Relaxed surfaces of NiF2 (Pa-3)

Miller indices refer to the conventional cell with roughly a = 5.0 Å. A slab's termination, or an adsorbate's site, needn't be the most stable one. Unless it was free, the lattice is the bulk crystal's, which may come from another functional.

A (111) slab (32 F and 16 Ni atoms), relaxed in r2SCAN:
48
Lattice="6.9772 0 0 -3.4853 6.0589 0 0 0 24.5092" pbc="T T F"
F -0.745 2.405 7.033
F 1.779 4.168 7.025
F -1.009 5.475 7.035
F 3.496 1.998 7.825
Ni 0.009 4.016 7.908
F 3.496 6.033 7.852
Ni 1.782 0.909 8.02
Ni 5.293 1.056 8.021
Ni 3.413 4.029 8.02
F 1.111 2.559 8.948
F 0.718 5.706 8.948
F -1.803 3.778 8.954
F 1.757 0.194 9.872
F 5.92 1.377 9.882
F 2.81 4.393 9.881
F 3.496 1.982 10.669
Ni 1.735 2.973 10.815
Ni 5.23 3.022 10.815
Ni 0.039 6.023 10.815
F 0.009 4.011 10.905
Ni 3.499 6.026 10.858
F 0.665 1.598 11.832
F -2.399 4.642 11.831
F 1.764 5.772 11.838
F 2.84 0.344 12.677
F 5.233 2.229 12.672
F 2.419 3.36 12.679
F 0.01 3.99 13.605
Ni -0.02 1.978 13.695
Ni 3.498 1.976 13.651
Ni -1.715 5.028 13.694
Ni 1.767 4.979 13.694
F 3.501 6.019 13.84
F 4.562 0.565 14.627
F 1.748 1.749 14.637
F 4.186 3.608 14.628
F -0.699 2.296 15.561
F 1.823 4.223 15.555
F -1.092 5.442 15.561
Ni 5.19 0.887 16.488
Ni 1.723 1.034 16.489
Ni 3.584 3.972 16.489
Ni 0.01 3.986 16.601
F 3.5 1.969 16.657
F 3.501 6.003 16.684
F 1.028 2.526 17.474
F -1.759 3.834 17.484
F 0.764 5.597 17.476

A (221) slab (56 F and 28 Ni atoms), relaxed in r2SCAN with the first 33 atoms held:
84
Lattice="6.9899 0 0 3.479 10.4722 0 0 0 26.1331" pbc="T T F"
F 1.778 2.824 10.907
Ni 5.266 9.883 10.856
Ni 8.761 9.883 10.856
F 8.113 5.369 11.116
F 3.518 8.941 11.218
F 6.374 1.013 11.427
Ni 3.527 6.973 11.68
Ni 7.022 6.973 11.68
F 4.191 2.462 11.932
F 3.536 5.006 12.141
F 5.93 8.578 12.243
F 1.796 0.65 12.452
Ni 1.787 4.064 12.503
Ni 5.282 4.064 12.503
F 8.768 7.477 12.554
F 8.113 10.021 12.763
F 7.029 3.121 12.866
F 6.374 5.665 13.075
Ni 3.543 1.154 13.327
Ni 7.038 1.154 13.327
F 4.191 7.115 13.579
F 3.536 9.659 13.788
F 2.451 2.759 13.891
F 1.796 5.303 14.1
F 5.289 1.658 14.201
Ni 5.282 8.716 14.15
Ni 8.777 8.716 14.15
F 4.634 4.202 14.41
F 7.029 7.774 14.513
F 6.374 10.318 14.722
Ni 3.543 5.807 14.974
Ni 7.038 5.807 14.974
F 0.712 1.295 15.226
F 4.325 9.292 7.02
F 6.912 1.255 7.099
F 8.751 7.683 7.529
Ni 1.652 0.453 7.641
F 7.086 9.973 7.636
Ni 5.284 0.54 7.718
F 4.548 6.429 7.853
F 2.858 1.911 8.084
Ni 3.545 8.057 8.329
Ni 7.097 8.116 8.42
F 7.687 3.676 8.692
F 7.007 6.167 8.812
F 9.43 9.722 8.981
F 5.28 1.924 9.096
Ni 8.716 5.204 9.241
Ni 5.24 5.304 9.232
F 5.341 8.624 9.266
F 3.511 4.269 9.374
F 1.066 0.699 9.516
F 2.84 6.788 9.794
Ni 3.481 2.311 9.938
Ni 7.031 2.379 10.014
F 7.697 8.269 10.305
F 3.546 0.337 10.416
F 5.893 3.972 10.584
F 5.274 6.49 10.822
F 6.995 3.868 15.476
F 2.492 7.428 15.515
F 8.736 9.927 15.742
Ni 1.746 2.888 15.832
Ni 5.288 2.844 15.874
F 5.302 6.241 15.89
F 4.668 8.775 16.064
F 3.503 1.985 16.255
F 2.897 4.529 16.337
Ni 3.516 0.014 16.59
Ni 3.553 10.467 16.686
F 7.789 6.063 16.813
F 5.919 1.51 17.142
F 7.082 8.575 17.319
Ni 5.382 7.513 17.414
Ni 8.88 7.668 17.381
F 1.861 0.295 17.514
F 5.203 4.073 17.628
F 1.148 3.176 17.686
F 3.602 6.711 17.87
F 9.805 9.197 18.017
Ni 3.458 4.782 18.159
Ni 7.153 4.756 18.171
F 6.101 6.302 18.755
F 1.868 5.189 19.097

A (211) slab (48 F and 24 Ni atoms), relaxed in r2SCAN with the first 30 atoms held:
72
Lattice="6.9931 0 0 0.0253 8.5569 0 0 0 26.4514" pbc="T T F"
F 4.575 1.851 11.02
F 3.505 7.555 11.155
F 1.733 2.921 11.405
F 1.75 5.589 11.401
Ni 1.755 8.533 11.403
Ni 5.251 8.533 11.403
F 6.972 0.955 11.652
F 5.902 6.659 11.787
F 4.147 4.693 12.033
Ni 3.484 2.826 12.411
Ni 6.98 2.826 12.411
F 2.821 0.959 12.789
F 1.091 7.55 13.035
F 6.989 4.697 13.17
F 5.217 0.063 13.42
F 5.234 2.731 13.416
Ni 1.742 5.676 13.418
Ni 5.239 5.676 13.418
F 3.488 6.655 13.667
F 2.392 3.801 13.802
F 0.638 1.836 14.048
Ni 3.497 8.526 14.426
Ni 6.993 8.526 14.426
F 6.33 6.659 14.804
F 4.575 4.693 15.05
F 3.48 1.84 15.185
Ni 1.729 2.818 15.433
Ni 5.226 2.818 15.433
F 1.733 5.763 15.435
F 1.75 8.431 15.431
F 3.252 5.123 6.886
F 4.517 7.572 7.021
F 1.705 8.486 7.424
Ni 5.027 5.767 7.468
Ni 1.707 5.925 7.558
F 6.906 6.638 7.552
F 5.692 3.993 7.71
F 4.062 1.83 8.007
Ni 3.474 0.027 8.349
Ni 0.037 8.492 8.409
F 0.065 1.887 8.884
F 1.081 4.642 8.93
F 2.838 6.719 8.897
Ni 5.204 2.843 9.223
Ni 1.767 2.818 9.42
F 5.309 8.491 9.384
F 5.228 5.836 9.462
F 3.456 3.837 9.607
F 2.354 0.972 9.796
F 0.651 7.51 10.025
Ni 6.979 5.641 10.405
Ni 3.503 5.682 10.443
F 6.346 3.771 10.722
F 6.963 3.75 15.683
F 5.911 0.973 15.836
F 4.19 7.622 16.044
Ni 6.927 5.611 16.531
Ni 3.495 5.738 16.453
F 2.801 3.825 16.839
F 1.15 1.728 17.011
F 0.049 7.505 17.275
F 5.165 5.7 17.421
Ni 1.8 8.404 17.393
Ni 5.347 8.508 17.425
F 5.166 2.924 17.515
F 3.524 0.783 17.911
F 2.547 6.731 17.863
F 0.472 4.551 18.099
Ni 3.389 2.697 18.283
Ni 0.087 2.715 18.367
F 6.272 0.975 18.791
F 1.839 2.564 19.333

A (201) slab (40 F and 20 Ni atoms), relaxed in r2SCAN:
60
Lattice="4.9538 0 0 0 11.035 0 0 0 24.5927" pbc="T T F"
F 0.95 1.002 6.983
F 4.242 3.529 7.133
F 1.069 6.808 7.311
Ni 0.198 5.104 7.633
Ni 2.387 10.981 7.55
F 3.978 9.979 7.693
F 1.613 3.541 8.043
Ni 0.091 2.196 8.314
F 3.34 5.811 8.288
F 1.554 9.393 8.382
Ni 2.417 7.562 8.496
F 3.247 1.244 8.73
F 0.821 5.451 9.443
F 4.137 8.006 9.449
Ni 2.536 4.402 9.547
Ni 4.865 9.884 9.463
F 0.779 0.703 9.559
F 4.219 3.374 9.821
F 1.683 7.659 10.349
F 3.179 10.26 10.514
Ni 2.459 1.104 10.6
F 1.704 2.954 10.686
Ni 4.935 6.655 10.749
F 3.258 5.609 11.007
F 0.706 9.837 11.372
F 4.156 1.438 11.625
Ni 0.005 3.314 11.705
Ni 2.429 8.861 11.776
F 0.765 5.184 11.916
F 4.133 7.845 12.139
F 1.656 0.999 12.453
F 3.242 3.659 12.676
Ni 4.905 11.018 12.816
Ni 2.481 5.529 12.887
F 1.679 7.406 12.966
F 3.183 10.041 13.22
F 0.78 3.234 13.585
Ni 2.458 2.188 13.843
F 4.181 5.889 13.906
Ni 4.935 7.74 13.992
F 0.702 9.618 14.077
F 4.16 1.185 14.243
F 1.741 5.469 14.771
Ni 0.058 4.441 15.045
F 3.255 8.139 15.033
F 1.66 0.837 15.143
F 3.298 3.393 15.149
Ni 2.388 9.993 15.13
F 0.769 7.599 15.863
Ni 4.894 1.281 16.096
F 4.03 10.485 16.209
F 0.862 3.032 16.304
Ni 2.567 6.647 16.279
F 4.089 5.302 16.55
F 1.5 9.899 16.898
Ni 2.675 3.739 16.959
Ni 4.863 8.897 17.042
F 3.546 2.035 17.281
F 1.764 5.314 17.459
F 3.426 7.841 17.609
